Relaxed structures from a DFT study of Mn on Ga's site at the threading edge (a-type) dislocation in GaN (P63mc)

They can include metastable forms and reference structures, such as a clean host or a free molecule. Learned potentials proposed many of the starting structures, and made any amorphous part.

The defect in the dipole's cell (Ga339MnN340, charge -1, net moment 5 μB), relaxed in r2SCAN:
680
Lattice="27.1054 0 -0.0001 1.511 27.6512 -0.0001 0 0 10.3674" pbc="T T T"
Ga 12.823 1.765 0
Ga 26.25 1.756 -0.001
Ga 2.557 1.935 -0.001
Ga 9.429 1.943 0
Ga 4.123 4.735 0.001
Ga 7.868 4.75 0.002
Ga 19.522 7.013 0
Ga 22.72 7.037 -0.001
Ga 16.335 7.074 -0.001
Ga 17.973 9.808 0.003
Ga 21.073 9.776 0.003
Ga 14.911 9.943 0.002
Ga 24.164 9.854 0.003
Ga 27.193 10.049 0.003
Ga 11.895 10.129 0.003
Ga 19.517 12.548 0.003
Ga 22.577 12.571 0.003
Ga 16.495 12.695 0.002
Ga 25.585 12.77 0.001
Ga 13.5 12.895 0.002
Ga 1.441 13.06 0.001
Ga 10.526 13.123 0.002
Ga 4.45 13.267 0.001
Ga 7.513 13.286 0.002
Ga 21.035 15.265 0
Ga 18.05 15.428 0
Ga 24.015 15.474 0
Ga 15.076 15.664 0.001
Ga 26.976 15.771 0.001
Ga 12.078 15.862 0.003
Ga 2.892 15.975 0.003
Ga 9.045 16.014 0.004
Ga 5.967 16.056 0.003
Ga 19.645 18.101 0.001
Ga 16.727 18.418 0.004
Ga 25.324 18.482 0.002
Ga 13.698 18.604 0.003
Ga 1.267 18.685 0.003
Ga 10.621 18.746 0.004
Ga 4.375 18.796 0.003
Ga 7.504 18.815 0.003
Ga 18.832 21.111 0.013
Ga 15.567 21.283 0.001
Ga 9.115 21.541 0
Ga 5.89 21.557 0
Ga 21.074 23.711 0.013
Ga 17.508 23.896 0.017
Ga 24.558 23.916 0
Ga 14.141 24.071 0.001
Ga 19.35 26.482 0.001
Ga 22.727 26.5 0.001
Ga 15.944 26.657 0.005
Ga 26.144 26.668 -0.001
Ga 2.445 26.843 -0.001
Ga 12.557 26.834 0
N 17.976 9.816 1.948
N 21.077 9.781 1.947
N 24.17 9.861 1.947
N 14.905 9.952 1.95
N 11.876 10.142 1.948
N 27.211 10.058 1.945
N 3.035 10.378 1.927
N 8.941 10.417 1.927
N 5.987 10.65 1.904
N 19.525 12.561 1.938
N 22.572 12.584 1.938
N 16.5 12.702 1.943
N 25.58 12.779 1.941
N 13.505 12.909 1.946
N 1.435 13.069 1.939
N 10.53 13.133 1.941
N 4.437 13.293 1.933
N 7.524 13.313 1.933
N 21.037 15.293 1.92
N 18.043 15.424 1.932
N 24.02 15.478 1.932
N 15.074 15.672 1.944
N 26.973 15.784 1.941
N 12.081 15.875 1.945
N 2.885 15.99 1.941
N 9.053 16.029 1.943
N 5.967 16.068 1.943
N 19.575 18.098 1.911
N 22.483 18.138 1.908
N 16.671 18.414 1.939
N 25.366 18.499 1.937
N 13.672 18.614 1.945
N 1.285 18.695 1.943
N 4.381 18.801 1.947
N 7.506 18.82 1.948
N 10.615 18.754 1.947
N 18.525 21.078 1.9
N 23.472 21.179 1.927
N 15.463 21.292 1.949
N 26.586 21.342 1.946
N 21.218 23.698 1.948
N 17.402 23.908 1.94
N 19.525 1.532 1.964
N 16.195 1.586 1.965
N 22.87 1.589 1.964
N 26.259 1.734 1.964
N 12.814 1.752 1.965
N 2.564 1.914 1.967
N 9.42 1.927 1.968
N 5.995 2.089 1.974
N 17.883 4.279 1.96
N 21.166 4.267 1.96
N 24.478 4.343 1.961
N 14.588 4.37 1.962
N 0.735 4.5 1.964
N 11.241 4.537 1.965
N 4.169 4.71 1.973
N 7.818 4.727 1.974
N 19.524 7.011 1.955
N 22.734 7.034 1.955
N 16.323 7.074 1.956
N 25.957 7.149 1.956
N 13.121 7.211 1.958
N 2.094 7.364 1.954
N 9.891 7.412 1.956
N 5.211 7.797 1.954
N 6.78 7.807 1.955
N 12.3 21.445 1.951
N 2.68 21.484 1.951
N 9.106 21.536 1.953
N 5.896 21.551 1.953
N 24.608 23.912 1.962
N 14.103 24.063 1.959
N 27.972 24.086 1.958
N 4.202 24.225 1.959
N 10.795 24.212 1.959
N 7.504 24.27 1.96
N 19.359 26.446 1.97
N 22.748 26.493 1.968
N 26.158 26.649 1.963
N 15.925 26.654 1.966
N 2.45 26.819 1.962
N 12.547 26.818 1.963
N 5.833 26.97 1.965
N 9.177 26.97 1.966
Ga 19.886 19.95 2.489
Ga 22.121 19.975 2.485
Ga 17.854 0.655 2.588
Ga 21.204 0.683 2.591
Ga 14.471 0.827 2.593
Ga 24.592 0.83 2.591
Ga 0.892 1.003 2.593
Ga 11.086 1.002 2.593
Ga 4.31 1.172 2.591
Ga 7.682 1.172 2.591
Ga 16.221 3.431 2.592
Ga 19.521 3.376 2.592
Ga 22.835 3.429 2.592
Ga 12.882 3.587 2.593
Ga 26.189 3.569 2.593
Ga 2.485 3.753 2.597
Ga 9.5 3.768 2.597
Ga 5.996 3.967 2.598
Ga 17.909 6.12 2.594
Ga 21.135 6.107 2.593
Ga 14.687 6.213 2.593
Ga 24.375 6.181 2.593
Ga 0.53 6.335 2.592
Ga 11.449 6.376 2.593
Ga 3.818 6.532 2.594
Ga 8.175 6.552 2.595
Ga 19.519 8.849 2.596
Ga 16.402 8.915 2.597
Ga 22.649 8.871 2.596
Ga 25.757 8.985 2.598
Ga 13.324 9.054 2.598
Ga 1.699 9.189 2.599
Ga 10.29 9.244 2.599
Ga 4.61 9.553 2.592
Ga 7.377 9.569 2.592
Ga 17.978 11.649 2.596
Ga 21.056 11.611 2.595
Ga 24.129 11.694 2.595
Ga 14.944 11.797 2.596
Ga 27.149 11.9 2.594
Ga 11.944 11.994 2.595
Ga 3.005 12.199 2.594
Ga 8.971 12.239 2.595
Ga 5.986 12.406 2.595
Ga 19.51 14.381 2.591
Ga 22.572 14.403 2.591
Ga 16.496 14.538 2.592
Ga 25.578 14.613 2.591
Ga 13.519 14.759 2.593
Ga 1.435 14.901 2.593
Ga 10.526 14.966 2.595
Ga 4.444 15.098 2.596
Ga 7.504 15.118 2.596
Ga 21.036 17.095 2.575
Ga 18.054 17.25 2.584
Ga 24.007 17.3 2.585
Ga 15.118 17.521 2.591
Ga 26.934 17.622 2.592
Ga 12.108 17.715 2.593
Ga 2.859 17.814 2.594
Ga 5.949 17.89 2.595
Ga 9.048 17.854 2.595
Ga 16.963 20.247 2.578
Ga 25.078 20.318 2.582
Ga 13.847 20.45 2.585
Ga 28.221 20.52 2.586
Ga 4.306 20.629 2.589
Ga 7.501 20.65 2.591
Ga 10.685 20.586 2.589
Mn 19.226 22.938 2.558
Ga 22.942 22.962 2.576
Ga 15.749 23.122 2.576
Ga 26.333 23.161 2.582
Ga 2.567 23.313 2.587
Ga 12.423 23.278 2.586
Ga 5.865 23.385 2.589
Ga 9.14 23.371 2.589
Ga 21.07 25.535 2.583
Ga 17.587 25.691 2.585
Ga 24.487 25.739 2.585
Ga 14.205 25.892 2.586
Ga 27.892 25.915 2.589
Ga 4.17 26.064 2.589
Ga 7.506 26.112 2.589
Ga 10.837 26.051 2.589
N 17.913 6.126 4.547
N 21.129 6.115 4.547
N 14.711 6.215 4.546
N 24.351 6.185 4.546
N 0.449 6.327 4.542
N 11.533 6.363 4.544
N 3.561 6.491 4.523
N 8.437 6.51 4.524
N 19.516 8.843 4.54
N 16.403 8.904 4.54
N 22.643 8.864 4.54
N 13.34 9.039 4.54
N 25.741 8.972 4.538
N 1.661 9.169 4.534
N 10.332 9.221 4.536
N 4.538 9.539 4.505
N 7.452 9.554 4.505
N 17.967 11.631 4.535
N 21.055 11.596 4.534
N 24.139 11.676 4.534
N 14.937 11.78 4.538
N 27.156 11.884 4.535
N 11.94 11.974 4.539
N 3.002 12.193 4.526
N 8.976 12.232 4.527
N 5.987 12.37 4.515
N 19.498 14.349 4.523
N 22.587 14.372 4.522
N 16.49 14.524 4.531
N 25.588 14.599 4.53
N 13.512 14.741 4.538
N 1.442 14.889 4.533
N 10.519 14.954 4.536
N 4.451 15.081 4.53
N 7.497 15.101 4.531
N 21.037 17.015 4.492
N 18.08 17.243 4.515
N 23.989 17.292 4.514
N 15.14 17.51 4.537
N 26.92 17.611 4.534
N 12.113 17.703 4.54
N 2.855 17.804 4.537
N 9.044 17.844 4.539
N 5.946 17.883 4.538
N 20.24 19.859 4.542
N 21.811 19.875 4.535
N 17.124 20.245 4.545
N 24.94 20.305 4.539
N 13.894 20.445 4.546
N 28.181 20.52 4.545
N 4.293 20.632 4.545
N 10.696 20.586 4.546
N 7.499 20.652 4.546
N 17.85 0.696 4.557
N 21.204 0.705 4.559
N 14.471 0.852 4.557
N 24.591 0.857 4.555
N 0.891 1.032 4.557
N 11.085 1.028 4.558
N 4.314 1.206 4.562
N 7.676 1.204 4.562
N 19.522 3.397 4.553
N 22.833 3.447 4.553
N 16.219 3.452 4.553
N 12.889 3.602 4.555
N 26.181 3.589 4.554
N 2.472 3.768 4.561
N 9.513 3.779 4.562
N 5.996 4.027 4.574
N 22.88 22.964 4.561
N 15.777 23.128 4.556
N 26.31 23.172 4.552
N 2.56 23.33 4.551
N 12.432 23.29 4.552
N 5.862 23.399 4.55
N 9.141 23.384 4.551
N 21.045 25.584 4.566
N 17.603 25.74 4.558
N 24.479 25.761 4.555
N 14.205 25.918 4.554
N 27.889 25.942 4.554
N 4.173 26.092 4.555
N 7.505 26.133 4.555
N 10.832 26.076 4.556
N 19.222 22.951 4.673
Ga 4.884 7.715 5.088
Ga 7.11 7.729 5.09
Ga 19.522 1.549 5.181
Ga 16.193 1.605 5.181
Ga 22.863 1.605 5.182
Ga 12.823 1.764 5.183
Ga 26.25 1.756 5.183
Ga 2.557 1.935 5.183
Ga 9.43 1.943 5.183
Ga 5.997 2.12 5.181
Ga 17.883 4.289 5.182
Ga 21.163 4.279 5.182
Ga 14.595 4.381 5.181
Ga 24.467 4.356 5.181
Ga 0.712 4.511 5.179
Ga 11.265 4.542 5.179
Ga 4.123 4.735 5.185
Ga 7.869 4.75 5.186
Ga 19.522 7.013 5.183
Ga 22.719 7.037 5.183
Ga 16.335 7.074 5.183
Ga 25.911 7.149 5.181
Ga 13.168 7.207 5.181
Ga 1.946 7.354 5.181
Ga 10.043 7.399 5.182
Ga 17.973 9.808 5.187
Ga 21.073 9.776 5.186
Ga 14.911 9.943 5.186
Ga 24.164 9.854 5.187
Ga 27.193 10.049 5.186
Ga 11.895 10.129 5.186
Ga 3.011 10.377 5.182
Ga 8.968 10.414 5.182
Ga 5.989 10.574 5.17
Ga 19.517 12.548 5.187
Ga 22.577 12.57 5.187
Ga 16.495 12.695 5.185
Ga 25.585 12.771 5.185
Ga 13.5 12.895 5.186
Ga 1.441 13.06 5.185
Ga 10.526 13.123 5.186
Ga 4.45 13.267 5.185
Ga 7.513 13.286 5.186
Ga 21.035 15.264 5.183
Ga 18.051 15.427 5.183
Ga 24.014 15.474 5.183
Ga 15.077 15.665 5.185
Ga 26.976 15.772 5.184
Ga 12.079 15.862 5.187
Ga 2.892 15.975 5.187
Ga 9.045 16.014 5.188
Ga 5.967 16.056 5.187
Ga 19.644 18.102 5.176
Ga 22.41 18.122 5.176
Ga 16.731 18.421 5.183
Ga 25.323 18.483 5.185
Ga 13.699 18.605 5.186
Ga 1.267 18.685 5.187
Ga 10.622 18.746 5.187
Ga 4.374 18.796 5.187
Ga 7.504 18.815 5.187
Ga 18.854 21.131 5.19
Ga 23.206 21.143 5.173
Ga 15.576 21.287 5.174
Ga 26.498 21.335 5.178
Ga 12.338 21.446 5.182
Ga 2.653 21.489 5.182
Ga 9.116 21.541 5.184
Ga 5.89 21.557 5.184
Ga 21.016 23.692 5.197
Ga 17.548 23.885 5.19
Ga 24.547 23.915 5.182
Ga 14.149 24.071 5.179
Ga 27.951 24.102 5.181
Ga 4.198 24.243 5.182
Ga 10.809 24.224 5.182
Ga 7.506 24.284 5.183
Ga 19.35 26.481 5.174
Ga 22.723 26.493 5.179
Ga 15.946 26.653 5.18
Ga 26.142 26.667 5.183
Ga 2.444 26.843 5.183
Ga 12.558 26.834 5.182
Ga 5.836 26.993 5.182
Ga 9.178 26.99 5.182
N 19.524 1.531 7.147
N 16.195 1.586 7.148
N 22.865 1.581 7.148
N 12.817 1.746 7.148
N 26.256 1.732 7.147
N 17.883 4.278 7.144
N 21.166 4.266 7.144
N 24.476 4.34 7.145
N 14.588 4.37 7.146
N 0.734 4.499 7.148
N 11.242 4.535 7.149
N 19.524 7.01 7.139
N 22.734 7.033 7.139
N 16.323 7.073 7.14
N 25.957 7.148 7.14
N 13.121 7.211 7.141
N 2.094 7.364 7.138
N 9.892 7.412 7.139
N 5.211 7.797 7.138
N 6.78 7.807 7.138
N 17.976 9.816 7.132
N 21.077 9.781 7.131
N 24.17 9.861 7.13
N 14.905 9.953 7.133
N 11.877 10.143 7.132
N 27.21 10.057 7.129
N 3.035 10.378 7.11
N 8.942 10.417 7.111
N 5.987 10.65 7.088
N 19.524 12.561 7.122
N 22.572 12.584 7.121
N 16.501 12.703 7.127
N 25.58 12.778 7.124
N 13.506 12.912 7.13
N 1.435 13.069 7.123
N 10.53 13.133 7.125
N 4.437 13.294 7.116
N 7.525 13.313 7.117
N 21.035 15.294 7.104
N 18.044 15.428 7.116
N 24.02 15.476 7.115
N 15.078 15.679 7.128
N 26.973 15.784 7.125
N 12.083 15.877 7.129
N 2.885 15.99 7.125
N 9.054 16.03 7.127
N 5.968 16.068 7.126
N 19.57 18.106 7.091
N 22.484 18.131 7.089
N 16.685 18.432 7.12
N 25.364 18.499 7.121
N 13.678 18.617 7.128
N 1.285 18.696 7.127
N 4.381 18.801 7.13
N 7.507 18.82 7.131
N 10.618 18.755 7.131
N 18.576 21.142 7.129
N 23.469 21.175 7.104
N 15.479 21.296 7.125
N 26.583 21.342 7.129
N 12.308 21.445 7.135
N 2.679 21.484 7.135
N 9.109 21.536 7.137
N 5.897 21.551 7.137
N 24.574 23.905 7.146
N 14.127 24.062 7.141
N 27.964 24.084 7.142
N 4.201 24.225 7.143
N 10.803 24.211 7.143
N 7.505 24.269 7.144
N 19.354 26.457 7.148
N 15.936 26.638 7.146
N 26.15 26.642 7.147
N 2.448 26.817 7.146
N 12.552 26.815 7.147
N 5.833 26.969 7.149
N 9.179 26.969 7.149
N 2.563 1.913 7.151
N 9.421 1.925 7.151
N 5.996 2.089 7.158
N 4.169 4.709 7.157
N 7.818 4.726 7.158
N 21.057 23.644 7.18
N 17.497 23.884 7.165
N 22.727 26.468 7.15
Ga 19.906 19.934 7.686
Ga 22.134 19.962 7.669
Ga 17.853 0.662 7.774
Ga 21.197 0.671 7.773
Ga 14.474 0.821 7.775
Ga 24.589 0.826 7.775
Ga 0.89 1.002 7.777
Ga 11.087 1 7.777
Ga 4.31 1.171 7.774
Ga 7.682 1.171 7.774
Ga 16.22 3.431 7.776
Ga 19.522 3.376 7.776
Ga 22.833 3.424 7.775
Ga 12.883 3.584 7.777
Ga 26.188 3.567 7.776
Ga 2.484 3.752 7.781
Ga 9.501 3.767 7.781
Ga 5.996 3.966 7.782
Ga 17.909 6.12 7.777
Ga 21.135 6.106 7.777
Ga 14.687 6.213 7.777
Ga 24.374 6.179 7.777
Ga 0.529 6.334 7.776
Ga 11.45 6.375 7.776
Ga 3.818 6.532 7.778
Ga 8.175 6.552 7.779
Ga 19.519 8.848 7.78
Ga 16.402 8.915 7.78
Ga 22.649 8.87 7.78
Ga 25.756 8.984 7.781
Ga 13.324 9.055 7.781
Ga 1.699 9.189 7.782
Ga 10.291 9.244 7.783
Ga 4.61 9.553 7.776
Ga 7.377 9.569 7.776
Ga 17.978 11.65 7.779
Ga 21.056 11.611 7.778
Ga 24.129 11.694 7.779
Ga 14.944 11.798 7.779
Ga 27.149 11.9 7.778
Ga 11.945 11.995 7.778
Ga 3.005 12.199 7.778
Ga 8.972 12.239 7.779
Ga 5.986 12.406 7.778
Ga 19.51 14.381 7.775
Ga 22.571 14.403 7.775
Ga 16.497 14.539 7.776
Ga 25.578 14.612 7.775
Ga 13.522 14.763 7.777
Ga 1.435 14.901 7.777
Ga 10.527 14.967 7.778
Ga 4.444 15.099 7.78
Ga 7.505 15.119 7.78
Ga 21.033 17.096 7.758
Ga 18.054 17.251 7.77
Ga 24.008 17.297 7.769
Ga 15.127 17.53 7.774
Ga 26.934 17.622 7.775
Ga 12.112 17.717 7.777
Ga 2.858 17.814 7.778
Ga 5.95 17.89 7.778
Ga 9.05 17.855 7.778
Ga 16.97 20.26 7.768
Ga 25.078 20.317 7.767
Ga 13.855 20.452 7.768
Ga 28.22 20.52 7.77
Ga 4.306 20.629 7.773
Ga 7.502 20.65 7.774
Ga 10.689 20.587 7.773
Ga 19.154 22.909 7.779
Ga 22.914 22.935 7.767
Ga 15.757 23.115 7.766
Ga 26.321 23.159 7.764
Ga 2.564 23.313 7.77
Ga 12.432 23.277 7.769
Ga 5.865 23.384 7.772
Ga 9.144 23.371 7.772
Ga 21.04 25.542 7.772
Ga 17.599 25.712 7.776
Ga 24.478 25.732 7.772
Ga 14.208 25.891 7.773
Ga 27.888 25.913 7.773
Ga 4.169 26.063 7.773
Ga 7.507 26.111 7.773
Ga 10.838 26.05 7.773
N 17.85 0.696 9.742
N 21.204 0.707 9.739
N 14.471 0.852 9.739
N 24.591 0.858 9.738
N 0.891 1.032 9.74
N 11.085 1.028 9.741
N 4.314 1.206 9.745
N 7.676 1.204 9.746
N 19.522 3.397 9.737
N 22.833 3.448 9.736
N 16.219 3.452 9.737
N 12.889 3.603 9.738
N 26.181 3.589 9.737
N 2.472 3.768 9.745
N 9.513 3.779 9.746
N 17.913 6.126 9.731
N 21.129 6.115 9.73
N 14.711 6.215 9.73
N 24.351 6.186 9.729
N 0.449 6.327 9.726
N 11.533 6.363 9.727
N 3.561 6.491 9.707
N 8.437 6.51 9.708
N 19.516 8.843 9.724
N 16.403 8.905 9.724
N 22.643 8.865 9.723
N 13.34 9.039 9.723
N 25.741 8.972 9.721
N 1.661 9.169 9.718
N 10.331 9.221 9.719
N 4.538 9.539 9.688
N 7.452 9.554 9.689
N 17.967 11.631 9.718
N 21.055 11.596 9.718
N 24.139 11.676 9.717
N 14.937 11.78 9.721
N 27.156 11.884 9.719
N 11.94 11.973 9.722
N 3.002 12.193 9.71
N 8.976 12.232 9.711
N 5.987 12.37 9.699
N 19.498 14.35 9.706
N 22.587 14.372 9.706
N 16.491 14.524 9.715
N 25.588 14.599 9.714
N 13.512 14.74 9.721
N 1.442 14.889 9.716
N 10.518 14.953 9.719
N 4.451 15.081 9.714
N 7.497 15.101 9.715
N 21.037 17.017 9.674
N 18.08 17.245 9.699
N 23.989 17.291 9.698
N 15.139 17.509 9.719
N 26.921 17.61 9.718
N 12.112 17.702 9.723
N 2.855 17.804 9.721
N 9.044 17.844 9.723
N 5.946 17.883 9.722
N 20.244 19.858 9.723
N 21.818 19.873 9.72
N 17.107 20.241 9.716
N 24.942 20.304 9.724
N 13.89 20.444 9.728
N 28.181 20.519 9.728
N 4.293 20.632 9.729
N 10.694 20.585 9.729
N 7.498 20.652 9.729
N 22.895 22.957 9.729
N 15.761 23.12 9.728
N 26.313 23.171 9.732
N 2.561 23.33 9.734
N 12.429 23.29 9.733
N 5.862 23.399 9.734
N 9.14 23.384 9.734
N 21.045 25.593 9.742
N 17.603 25.747 9.738
N 24.479 25.761 9.739
N 14.205 25.917 9.739
N 27.89 25.942 9.737
N 4.173 26.092 9.739
N 7.505 26.134 9.738
N 10.831 26.076 9.739
N 5.996 4.027 9.758
N 19.212 22.944 9.758
Ga 4.884 7.715 10.272
Ga 7.11 7.729 10.274
Ga 19.523 1.549 10.366
Ga 16.192 1.605 10.366
Ga 22.864 1.606 10.366
Ga 5.997 2.12 10.364
Ga 17.883 4.289 10.366
Ga 21.163 4.28 10.366
Ga 14.595 4.381 10.365
Ga 24.467 4.357 10.364
Ga 0.712 4.511 10.362
Ga 11.265 4.542 10.362
Ga 25.911 7.149 10.365
Ga 13.168 7.207 10.364
Ga 1.946 7.354 10.365
Ga 10.043 7.399 10.366
Ga 3.011 10.377 10.365
Ga 8.968 10.414 10.366
Ga 5.989 10.574 10.354
Ga 22.412 18.12 10.364
Ga 23.212 21.14 10.366
Ga 26.5 21.335 10.364
Ga 12.335 21.445 10.366
Ga 2.653 21.489 10.366
Ga 27.953 24.102 10.365
Ga 4.198 24.243 10.365
Ga 10.807 24.225 10.366
Ga 7.506 24.284 10.366
Ga 5.836 26.993 10.366
Ga 9.178 26.99 10.366
